Relaxed structures from a DFT study of S on Ir's site at the 1/2⟨110⟩ edge dislocation in Ir (Fm-3m)

They can include metastable forms and reference structures, such as a clean host or a free molecule. Learned potentials proposed many of the starting structures, and made any amorphous part.

The defect in the dipole's cell (Ir743S), relaxed in PBEsol with the first 494 atoms held:
744
Lattice="42.242 0 0 0.0701 26.5451 2.3458 0 0 9.383" pbc="T T T"
Ir 19.674 1.133 0.743
Ir 2.668 1.22 0.73
Ir 16.853 1.278 0.72
Ir 5.489 1.352 0.706
Ir 8.315 1.439 0.677
Ir 11.181 1.449 0.669
Ir 14.026 1.4 0.69
Ir 28.224 7.383 0.734
Ir 30.926 7.353 0.733
Ir 33.63 7.372 0.733
Ir 36.332 7.435 0.734
Ir 25.526 7.457 0.736
Ir 39.026 7.532 0.736
Ir 22.84 7.565 0.741
Ir 41.702 7.654 0.747
Ir 36.507 0.834 0.788
Ir 39.303 0.955 0.769
Ir 42.103 1.085 0.75
Ir 20.177 7.7 0.76
Ir 2.107 7.796 0.775
Ir 17.555 7.863 0.803
Ir 4.707 7.96 0.83
Ir 7.276 8.044 0.896
Ir 9.841 8.022 0.949
Ir 12.414 8.031 0.931
Ir 14.977 8.009 0.867
Ir 6.8 3.602 1.431
Ir 9.733 3.622 1.377
Ir 12.665 3.618 1.392
Ir 23.969 3.109 1.533
Ir 37.836 3.08 1.538
Ir 21.181 3.238 1.515
Ir 40.616 3.198 1.523
Ir 1.162 3.329 1.503
Ir 18.383 3.382 1.49
Ir 3.962 3.468 1.474
Ir 15.565 3.534 1.456
Ir 34.949 9.616 1.505
Ir 37.622 9.698 1.511
Ir 40.283 9.813 1.522
Ir 0.686 9.95 1.541
Ir 40.096 16.521 1.542
Ir 32.292 2.931 1.555
Ir 35.063 2.984 1.55
Ir 18.97 10.005 1.554
Ir 3.313 10.1 1.57
Ir 5.931 10.223 1.606
Ir 13.737 10.248 1.623
Ir 16.351 10.158 1.589
Ir 8.541 10.271 1.633
Ir 11.137 10.272 1.638
Ir 0.492 16.664 1.564
Ir 3.149 16.787 1.577
Ir 16.514 16.827 1.579
Ir 5.818 16.881 1.584
Ir 8.494 16.936 1.588
Ir 11.169 16.945 1.59
Ir 13.844 16.908 1.586
Ir 8.284 5.759 2.011
Ir 11.192 5.761 1.983
Ir 14.15 5.728 2.069
Ir 17.116 5.632 2.23
Ir 5.264 5.703 2.182
Ir 30.916 5.138 2.314
Ir 25.435 5.249 2.306
Ir 28.178 5.171 2.312
Ir 33.652 5.159 2.313
Ir 36.393 5.227 2.308
Ir 39.138 5.327 2.3
Ir 22.684 5.359 2.296
Ir 41.892 5.447 2.288
Ir 19.923 5.49 2.277
Ir 2.424 5.579 2.26
Ir 36.253 11.873 2.282
Ir 38.904 11.98 2.296
Ir 41.544 12.115 2.315
Ir 1.937 12.261 2.339
Ir 38.68 18.671 2.3
Ir 41.312 18.822 2.337
Ir 40.864 25.39 2.347
Ir 1.424 25.523 2.329
Ir 4.221 25.648 2.309
Ir 18.241 25.573 2.321
Ir 7.017 25.749 2.291
Ir 15.44 25.696 2.301
Ir 9.823 25.798 2.282
Ir 12.638 25.779 2.285
Ir 17.726 12.317 2.352
Ir 4.569 12.395 2.368
Ir 15.094 12.433 2.383
Ir 7.204 12.476 2.398
Ir 9.835 12.503 2.415
Ir 12.462 12.49 2.409
Ir 1.739 18.95 2.353
Ir 4.428 19.056 2.357
Ir 7.128 19.131 2.358
Ir 15.235 19.091 2.356
Ir 9.832 19.166 2.358
Ir 12.534 19.152 2.358
Ir 38.052 25.254 2.368
Ir 6.901 1.404 3.036
Ir 12.611 1.437 3.022
Ir 9.741 1.451 3.015
Ir 35.109 0.785 3.143
Ir 37.904 0.892 3.124
Ir 40.702 1.019 3.105
Ir 1.263 1.153 3.086
Ir 18.266 1.205 3.077
Ir 4.078 1.289 3.065
Ir 15.44 1.345 3.052
Ir 26.874 7.415 3.08
Ir 29.575 7.362 3.079
Ir 32.278 7.357 3.079
Ir 34.981 7.399 3.079
Ir 24.181 7.507 3.083
Ir 37.68 7.48 3.08
Ir 21.505 7.63 3.094
Ir 40.367 7.59 3.086
Ir 0.788 7.722 3.104
Ir 18.86 7.777 3.123
Ir 3.413 7.877 3.145
Ir 37.529 14.145 3.074
Ir 40.161 14.284 3.102
Ir 0.554 14.429 3.126
Ir 3.196 14.561 3.144
Ir 16.465 14.604 3.149
Ir 0.226 21.094 3.146
Ir 2.979 21.211 3.135
Ir 5.723 21.307 3.128
Ir 13.938 21.339 3.125
Ir 8.463 21.368 3.123
Ir 11.2 21.38 3.123
Ir 16.264 7.949 3.179
Ir 5.994 8.019 3.209
Ir 13.695 8.034 3.247
Ir 5.849 14.661 3.157
Ir 8.505 14.715 3.168
Ir 11.159 14.723 3.171
Ir 13.813 14.687 3.163
Ir 39.701 20.963 3.17
Ir 8.557 8.041 3.273
Ir 11.129 8.018 3.297
Ir 8.262 3.624 3.741
Ir 11.193 3.619 3.722
Ir 19.783 3.308 3.849
Ir 2.56 3.398 3.836
Ir 5.374 3.54 3.803
Ir 16.979 3.456 3.82
Ir 14.134 3.597 3.773
Ir 33.611 9.59 3.849
Ir 30.906 2.926 3.9
Ir 33.677 2.951 3.899
Ir 36.449 3.028 3.89
Ir 39.225 3.137 3.877
Ir 22.576 3.172 3.871
Ir 42.009 3.262 3.859
Ir 36.286 9.652 3.853
Ir 38.954 9.752 3.861
Ir 20.285 9.927 3.886
Ir 41.608 9.879 3.876
Ir 2.001 10.024 3.9
Ir 17.659 10.085 3.916
Ir 4.623 10.17 3.934
Ir 38.783 16.446 3.872
Ir 41.413 16.594 3.9
Ir 1.818 16.728 3.917
Ir 4.482 16.838 3.927
Ir 7.156 16.914 3.933
Ir 9.832 16.946 3.935
Ir 12.507 16.933 3.934
Ir 15.18 16.873 3.929
Ir 40.962 23.214 3.93
Ir 1.507 23.342 3.911
Ir 4.286 23.459 3.897
Ir 7.058 23.548 3.886
Ir 15.374 23.501 3.892
Ir 9.83 23.593 3.882
Ir 12.601 23.575 3.884
Ir 15.043 10.213 3.953
Ir 7.238 10.257 3.968
Ir 9.84 10.274 3.984
Ir 12.435 10.265 3.979
Ir 38.165 23.075 3.957
Ir 9.744 5.763 4.33
Ir 6.777 5.737 4.43
Ir 12.648 5.752 4.35
Ir 15.676 5.691 4.517
Ir 24.061 5.301 4.647
Ir 37.765 5.274 4.65
Ir 21.305 5.423 4.634
Ir 40.514 5.385 4.641
Ir 1.031 5.513 4.623
Ir 3.833 5.646 4.58
Ir 18.526 5.561 4.604
Ir 37.58 11.921 4.634
Ir 5.619 25.703 4.646
Ir 14.04 25.745 4.637
Ir 8.418 25.781 4.63
Ir 11.232 25.798 4.628
Ir 29.547 5.148 4.66
Ir 32.284 5.142 4.66
Ir 26.807 5.205 4.655
Ir 35.022 5.188 4.657
Ir 40.225 12.045 4.651
Ir 0.62 12.187 4.672
Ir 3.253 12.332 4.699
Ir 5.886 12.443 4.729
Ir 16.41 12.382 4.713
Ir 13.778 12.468 4.744
Ir 39.99 18.75 4.668
Ir 0.401 18.888 4.692
Ir 3.081 19.006 4.701
Ir 5.777 19.098 4.703
Ir 13.885 19.127 4.703
Ir 8.48 19.154 4.704
Ir 11.183 19.165 4.704
Ir 36.641 25.188 4.726
Ir 39.46 25.323 4.703
Ir 42.266 25.457 4.684
Ir 2.823 25.587 4.665
Ir 16.84 25.638 4.656
Ir 8.52 12.495 4.755
Ir 11.148 12.501 4.761
Ir 19.675 1.132 5.434
Ir 42.103 1.085 5.442
Ir 2.668 1.22 5.422
Ir 16.853 1.279 5.411
Ir 5.489 1.353 5.398
Ir 8.315 1.439 5.369
Ir 11.181 1.449 5.36
Ir 14.027 1.4 5.381
Ir 28.224 7.383 5.425
Ir 30.926 7.353 5.424
Ir 33.63 7.372 5.425
Ir 36.332 7.435 5.425
Ir 25.526 7.457 5.427
Ir 39.026 7.532 5.428
Ir 22.84 7.565 5.433
Ir 41.702 7.653 5.439
Ir 38.845 14.211 5.434
Ir 36.507 0.834 5.479
Ir 39.303 0.955 5.46
Ir 20.177 7.7 5.451
Ir 2.107 7.796 5.467
Ir 17.555 7.863 5.494
Ir 4.706 7.96 5.521
Ir 41.478 14.357 5.46
Ir 1.874 14.498 5.481
Ir 4.521 14.617 5.497
Ir 7.177 14.694 5.509
Ir 9.832 14.725 5.517
Ir 12.485 14.711 5.514
Ir 15.139 14.652 5.502
Ir 38.296 20.897 5.538
Ir 41.089 21.03 5.501
Ir 1.604 21.155 5.486
Ir 4.352 21.263 5.477
Ir 7.094 21.343 5.471
Ir 15.309 21.3 5.474
Ir 9.832 21.38 5.468
Ir 12.568 21.366 5.469
Ir 7.276 8.044 5.588
Ir 9.841 8.022 5.641
Ir 12.414 8.031 5.622
Ir 14.977 8.009 5.559
Ir 15.564 3.534 6.148
Ir 6.8 3.602 6.122
Ir 9.733 3.622 6.068
Ir 12.665 3.618 6.084
Ir 32.292 2.931 6.246
Ir 35.063 2.984 6.241
Ir 23.969 3.109 6.225
Ir 37.836 3.08 6.229
Ir 21.181 3.238 6.207
Ir 40.616 3.198 6.214
Ir 1.162 3.329 6.194
Ir 18.384 3.381 6.181
Ir 3.962 3.468 6.166
Ir 34.949 9.616 6.197
Ir 37.622 9.698 6.203
Ir 40.283 9.813 6.213
Ir 0.686 9.95 6.232
Ir 18.97 10.005 6.245
Ir 40.096 16.521 6.234
Ir 2.897 23.403 6.249
Ir 16.763 23.449 6.244
Ir 5.673 23.508 6.236
Ir 13.988 23.544 6.232
Ir 8.444 23.577 6.229
Ir 11.215 23.592 6.228
Ir 3.313 10.1 6.262
Ir 5.931 10.223 6.298
Ir 13.737 10.248 6.314
Ir 16.351 10.158 6.28
Ir 8.541 10.271 6.324
Ir 11.137 10.272 6.33
Ir 0.492 16.664 6.256
Ir 3.149 16.787 6.269
Ir 16.514 16.827 6.271
Ir 5.818 16.881 6.276
Ir 8.494 16.936 6.28
Ir 11.169 16.945 6.281
Ir 13.844 16.908 6.277
Ir 39.565 23.145 6.288
Ir 0.115 23.28 6.266
Ir 8.284 5.759 6.702
Ir 11.192 5.761 6.675
Ir 14.15 5.728 6.76
Ir 17.116 5.632 6.922
Ir 5.264 5.703 6.873
Ir 30.916 5.138 7.006
Ir 25.435 5.249 6.998
Ir 28.178 5.17 7.004
Ir 33.652 5.159 7.005
Ir 36.393 5.227 7
Ir 39.138 5.327 6.992
Ir 22.684 5.359 6.987
Ir 41.892 5.447 6.98
Ir 19.923 5.49 6.968
Ir 2.424 5.579 6.952
Ir 36.253 11.873 6.973
Ir 38.904 11.98 6.988
Ir 41.544 12.115 7.006
Ir 1.936 12.261 7.031
Ir 17.726 12.317 7.043
Ir 38.68 18.671 6.992
Ir 41.312 18.822 7.029
Ir 1.739 18.95 7.044
Ir 4.428 19.056 7.048
Ir 7.128 19.131 7.049
Ir 15.235 19.091 7.048
Ir 9.832 19.166 7.05
Ir 12.534 19.152 7.049
Ir 40.864 25.39 7.039
Ir 1.424 25.523 7.02
Ir 4.221 25.648 7.001
Ir 18.241 25.573 7.013
Ir 7.017 25.749 6.983
Ir 15.441 25.696 6.992
Ir 9.823 25.798 6.973
Ir 12.638 25.779 6.977
Ir 4.569 12.395 7.059
Ir 15.094 12.433 7.075
Ir 7.204 12.476 7.089
Ir 9.835 12.503 7.106
Ir 12.462 12.49 7.101
Ir 38.052 25.254 7.06
Ir 15.44 1.345 7.743
Ir 6.901 1.405 7.728
Ir 12.611 1.437 7.714
Ir 9.741 1.451 7.706
Ir 35.109 0.785 7.834
Ir 37.904 0.892 7.816
Ir 40.702 1.019 7.797
Ir 1.264 1.153 7.778
Ir 18.266 1.205 7.769
Ir 4.078 1.289 7.756
Ir 26.874 7.415 7.772
Ir 29.575 7.362 7.77
Ir 32.278 7.357 7.77
Ir 34.981 7.399 7.771
Ir 24.181 7.507 7.775
Ir 37.68 7.48 7.772
Ir 21.505 7.63 7.786
Ir 40.367 7.59 7.777
Ir 0.788 7.722 7.796
Ir 18.86 7.777 7.815
Ir 3.413 7.877 7.837
Ir 37.529 14.145 7.766
Ir 40.161 14.284 7.794
Ir 0.554 14.429 7.817
Ir 3.196 14.561 7.835
Ir 16.465 14.604 7.841
Ir 5.849 14.661 7.849
Ir 0.226 21.094 7.838
Ir 2.979 21.211 7.827
Ir 5.723 21.307 7.819
Ir 13.938 21.339 7.817
Ir 8.463 21.368 7.815
Ir 11.2 21.38 7.814
Ir 16.264 7.949 7.87
Ir 5.994 8.019 7.9
Ir 13.695 8.034 7.938
Ir 8.505 14.715 7.86
Ir 11.159 14.723 7.863
Ir 13.813 14.687 7.855
Ir 39.701 20.963 7.862
Ir 8.558 8.041 7.964
Ir 11.129 8.018 7.988
Ir 8.262 3.625 8.433
Ir 11.194 3.619 8.413
Ir 19.783 3.308 8.541
Ir 2.56 3.398 8.527
Ir 5.374 3.54 8.494
Ir 16.979 3.456 8.511
Ir 14.134 3.597 8.465
Ir 33.611 9.59 8.54
Ir 36.286 9.652 8.545
Ir 30.906 2.926 8.592
Ir 33.677 2.951 8.591
Ir 36.449 3.028 8.582
Ir 39.225 3.137 8.568
Ir 22.576 3.172 8.562
Ir 42.009 3.262 8.551
Ir 38.954 9.752 8.553
Ir 20.285 9.927 8.577
Ir 41.608 9.879 8.567
Ir 2.001 10.024 8.591
Ir 17.659 10.085 8.608
Ir 4.623 10.17 8.625
Ir 15.043 10.213 8.644
Ir 38.783 16.446 8.564
Ir 41.413 16.594 8.592
Ir 1.818 16.728 8.609
Ir 4.482 16.838 8.619
Ir 7.156 16.914 8.624
Ir 9.832 16.946 8.627
Ir 12.507 16.933 8.625
Ir 15.18 16.873 8.62
Ir 38.165 23.075 8.649
Ir 40.962 23.214 8.622
Ir 1.507 23.342 8.603
Ir 4.286 23.459 8.588
Ir 7.058 23.548 8.577
Ir 15.374 23.501 8.583
Ir 9.83 23.593 8.574
Ir 12.601 23.575 8.575
Ir 7.238 10.257 8.659
Ir 9.84 10.274 8.675
Ir 12.435 10.265 8.671
Ir 9.744 5.764 9.022
Ir 12.648 5.752 9.041
Ir 6.776 5.737 9.122
Ir 15.676 5.691 9.209
Ir 26.807 5.205 9.347
Ir 35.022 5.188 9.348
Ir 24.061 5.301 9.339
Ir 37.765 5.274 9.342
Ir 21.305 5.423 9.326
Ir 40.515 5.385 9.332
Ir 1.031 5.513 9.315
Ir 3.833 5.646 9.271
Ir 18.526 5.561 9.295
Ir 37.58 11.921 9.326
Ir 40.225 12.045 9.342
Ir 16.84 25.638 9.348
Ir 5.619 25.703 9.337
Ir 14.04 25.745 9.329
Ir 8.418 25.781 9.322
Ir 11.232 25.798 9.319
Ir 29.547 5.148 9.351
Ir 32.284 5.142 9.352
Ir 0.62 12.187 9.363
Ir 3.253 12.332 9.39
Ir 5.886 12.443 9.421
Ir 16.41 12.382 9.404
Ir 8.52 12.495 9.446
Ir 13.777 12.468 9.436
Ir 39.99 18.75 9.36
Ir 0.401 18.888 9.384
Ir 3.081 19.006 9.393
Ir 5.777 19.098 9.395
Ir 13.885 19.127 9.395
Ir 8.48 19.154 9.395
Ir 11.183 19.165 9.395
Ir 36.641 25.188 9.417
Ir 39.46 25.323 9.395
Ir 42.266 25.457 9.375
Ir 2.823 25.587 9.356
Ir 11.148 12.501 9.452
Ir 38.845 14.211 10.126
Ir 41.478 14.357 10.152
Ir 1.874 14.498 10.172
Ir 4.521 14.617 10.188
Ir 7.177 14.694 10.201
Ir 9.832 14.725 10.209
Ir 12.485 14.711 10.206
Ir 15.139 14.652 10.194
Ir 38.296 20.897 10.23
Ir 41.089 21.03 10.192
Ir 1.604 21.155 10.178
Ir 4.352 21.263 10.168
Ir 7.094 21.343 10.162
Ir 15.309 21.3 10.166
Ir 9.832 21.38 10.16
Ir 12.568 21.366 10.161
Ir 2.897 23.403 10.941
Ir 16.763 23.449 10.936
Ir 5.673 23.508 10.928
Ir 13.988 23.544 10.924
Ir 8.444 23.577 10.92
Ir 11.215 23.592 10.92
Ir 39.565 23.145 10.979
Ir 0.115 23.28 10.957
Ir 30.894 0.715 0.803
Ir 28.089 0.757 0.794
Ir 33.716 0.755 0.804
Ir 25.29 0.854 0.779
Ir 22.49 0.986 0.76
Ir 32.233 16.247 1.449
Ir 26.748 3 1.544
Ir 26.924 9.63 1.509
Ir 29.598 9.579 1.504
Ir 32.273 9.575 1.502
Ir 24.256 9.724 1.517
Ir 21.603 9.852 1.531
Ir 27.036 16.285 1.491
Ir 29.623 16.259 1.453
Ir 34.846 16.273 1.471
Ir 24.439 16.397 1.525
Ir 37.467 16.375 1.507
Ir 29.52 2.935 1.552
Ir 21.814 16.566 1.558
Ir 19.174 16.71 1.573
Ir 30.932 18.504 2.115
Ir 28.335 18.487 2.175
Ir 33.512 18.465 2.167
Ir 36.084 18.518 2.238
Ir 28.288 11.816 2.273
Ir 30.941 11.793 2.265
Ir 33.595 11.811 2.271
Ir 25.633 11.888 2.29
Ir 22.988 12.013 2.305
Ir 20.355 12.164 2.327
Ir 25.787 18.481 2.325
Ir 23.236 18.717 2.335
Ir 21.048 25.434 2.34
Ir 20.597 18.865 2.357
Ir 17.927 18.992 2.356
Ir 26.701 25.137 2.383
Ir 29.526 25.061 2.399
Ir 32.421 25.086 2.421
Ir 35.238 25.136 2.393
Ir 23.874 25.277 2.355
Ir 29.629 14.023 3.027
Ir 32.257 14.018 3.025
Ir 34.892 14.053 3.043
Ir 29.494 0.733 3.147
Ir 32.308 0.731 3.15
Ir 26.689 0.798 3.133
Ir 23.888 0.921 3.116
Ir 21.084 1.06 3.096
Ir 26.999 14.056 3.06
Ir 24.368 14.172 3.09
Ir 21.74 14.33 3.116
Ir 19.108 14.479 3.135
Ir 19.431 21.14 3.144
Ir 16.682 21.254 3.133
Ir 25.021 20.842 3.21
Ir 36.878 20.834 3.228
Ir 22.183 21.002 3.166
Ir 28.038 20.777 3.413
Ir 31.002 20.761 3.431
Ir 33.898 20.766 3.379
Ir 30.935 9.572 3.847
Ir 30.945 16.243 3.796
Ir 33.545 16.25 3.803
Ir 28.35 16.259 3.82
Ir 36.161 16.313 3.835
Ir 25.361 3.048 3.885
Ir 28.134 2.961 3.896
Ir 28.26 9.598 3.852
Ir 25.589 9.671 3.859
Ir 22.927 9.786 3.868
Ir 25.741 16.323 3.867
Ir 23.125 16.485 3.895
Ir 20.497 16.641 3.913
Ir 17.845 16.772 3.923
Ir 23.742 23.104 3.942
Ir 20.943 23.259 3.925
Ir 18.153 23.391 3.907
Ir 26.569 22.942 3.982
Ir 29.523 22.9 4.023
Ir 32.452 22.905 4.049
Ir 35.342 22.941 3.99
Ir 29.672 18.526 4.438
Ir 32.241 18.481 4.482
Ir 34.803 18.478 4.545
Ir 29.615 11.798 4.614
Ir 32.269 11.793 4.613
Ir 34.924 11.836 4.622
Ir 24.309 11.945 4.643
Ir 26.96 11.854 4.623
Ir 27.109 18.489 4.556
Ir 37.379 18.587 4.617
Ir 21.671 12.089 4.662
Ir 19.04 12.242 4.684
Ir 24.547 18.622 4.675
Ir 21.926 18.794 4.693
Ir 19.266 18.932 4.7
Ir 16.584 19.046 4.703
Ir 28.121 25.103 4.734
Ir 25.279 25.209 4.712
Ir 22.458 25.359 4.694
Ir 19.643 25.505 4.677
Ir 30.972 25.073 4.76
Ir 33.829 25.1 4.753
Ir 28.317 14.038 5.386
Ir 30.945 14.014 5.366
Ir 33.574 14.028 5.377
Ir 25.682 14.107 5.425
Ir 36.21 14.092 5.405
Ir 23.054 14.251 5.448
Ir 30.902 0.725 5.498
Ir 28.088 0.755 5.488
Ir 33.715 0.755 5.494
Ir 25.29 0.856 5.471
Ir 22.487 0.991 5.453
Ir 20.424 14.405 5.471
Ir 17.788 14.546 5.489
Ir 23.588 20.93 5.52
Ir 20.808 21.075 5.5
Ir 18.056 21.2 5.486
Ir 26.499 20.808 5.678
Ir 29.573 20.789 5.75
Ir 35.399 20.793 5.65
Ir 32.439 20.759 5.77
Ir 32.246 16.241 6.144
Ir 29.519 2.936 6.243
Ir 26.748 2.999 6.237
Ir 26.923 9.63 6.199
Ir 29.599 9.579 6.194
Ir 32.273 9.576 6.194
Ir 24.254 9.721 6.208
Ir 21.604 9.854 6.222
Ir 29.656 16.242 6.152
Ir 27.05 16.281 6.194
Ir 34.852 16.272 6.163
Ir 24.438 16.398 6.229
Ir 37.47 16.373 6.2
Ir 21.816 16.566 6.254
Ir 19.174 16.711 6.265
Ir 28.026 22.937 6.326
Ir 25.148 23.026 6.308
Ir 36.76 23.006 6.316
Ir 22.344 23.187 6.279
Ir 19.546 23.327 6.261
Ir 30.996 22.918 6.393
Ir 33.911 22.91 6.368
Ir 28.43 18.483 6.773
Ir 30.954 18.499 6.791
Ir 33.521 18.471 6.861
Ir 36.089 18.519 6.93
Ir 28.285 11.811 6.964
Ir 30.937 11.8 6.959
Ir 33.595 11.812 6.963
Ir 25.632 11.879 6.98
Ir 22.991 12.023 7
Ir 20.355 12.163 7.018
Ir 25.859 18.533 7.033
Ir 23.258 18.716 7.018
Ir 20.606 18.864 7.042
Ir 17.931 18.993 7.049
Ir 21.048 25.435 7.031
Ir 26.696 25.143 7.068
Ir 29.536 25.076 7.104
Ir 32.411 25.084 7.103
Ir 35.238 25.138 7.085
Ir 23.867 25.286 7.052
Ir 29.631 14.012 7.719
Ir 32.257 14.019 7.718
Ir 26.995 14.056 7.746
Ir 34.89 14.057 7.736
Ir 29.489 0.729 7.836
Ir 32.315 0.737 7.846
Ir 26.689 0.796 7.827
Ir 23.891 0.919 7.807
Ir 21.08 1.062 7.79
Ir 24.366 14.164 7.779
Ir 21.74 14.329 7.807
Ir 19.109 14.48 7.826
Ir 19.433 21.139 7.836
Ir 16.679 21.253 7.825
Ir 36.882 20.835 7.918
Ir 24.894 20.851 7.875
Ir 22.176 21.003 7.859
Ir 28.212 20.874 8.003
Ir 31.006 20.758 8.125
Ir 33.903 20.772 8.073
Ir 28.26 9.597 8.543
Ir 30.936 9.572 8.538
Ir 25.588 9.67 8.55
Ir 28.332 16.208 8.514
Ir 30.93 16.248 8.485
Ir 33.537 16.253 8.496
Ir 36.155 16.317 8.527
Ir 25.361 3.048 8.576
Ir 28.134 2.963 8.585
Ir 22.927 9.784 8.559
Ir 25.75 16.302 8.562
Ir 23.135 16.493 8.583
Ir 20.499 16.639 8.604
Ir 17.847 16.774 8.616
Ir 23.743 23.115 8.647
Ir 20.944 23.26 8.616
Ir 18.153 23.39 8.598
Ir 26.567 22.943 8.655
Ir 32.445 22.907 8.729
Ir 35.348 22.943 8.683
Ir 29.594 22.935 8.782
S 27.249 19.046 8.883
Ir 29.53 18.462 9.204
Ir 32.181 18.482 9.167
Ir 34.775 18.482 9.235
Ir 26.958 11.849 9.318
Ir 29.614 11.796 9.305
Ir 32.268 11.797 9.305
Ir 34.924 11.837 9.313
Ir 24.308 11.943 9.336
Ir 37.368 18.59 9.309
Ir 21.668 12.084 9.353
Ir 19.039 12.241 9.376
Ir 24.6 18.62 9.376
Ir 21.953 18.793 9.383
Ir 19.291 18.931 9.393
Ir 16.587 19.046 9.394
Ir 28.11 25.087 9.431
Ir 33.825 25.098 9.441
Ir 25.289 25.202 9.405
Ir 22.451 25.365 9.389
Ir 19.645 25.504 9.367
Ir 30.999 25.094 9.462
Ir 28.313 14.03 10.08
Ir 30.941 14.017 10.062
Ir 33.572 14.032 10.07
Ir 25.683 14.109 10.111
Ir 36.209 14.093 10.096
Ir 23.053 14.248 10.138
Ir 20.426 14.406 10.163
Ir 17.788 14.546 10.18
Ir 23.57 20.933 10.231
Ir 20.806 21.073 10.189
Ir 18.055 21.197 10.174
Ir 26.402 20.702 10.278
Ir 35.407 20.792 10.339
Ir 32.441 20.75 10.451
Ir 29.588 20.769 10.483
Ir 27.993 22.867 11.032
Ir 25.171 23.012 10.995
Ir 36.76 23.006 11.009
Ir 22.339 23.185 10.974
Ir 19.545 23.326 10.953
Ir 31.029 22.913 11.096
Ir 33.905 22.906 11.054
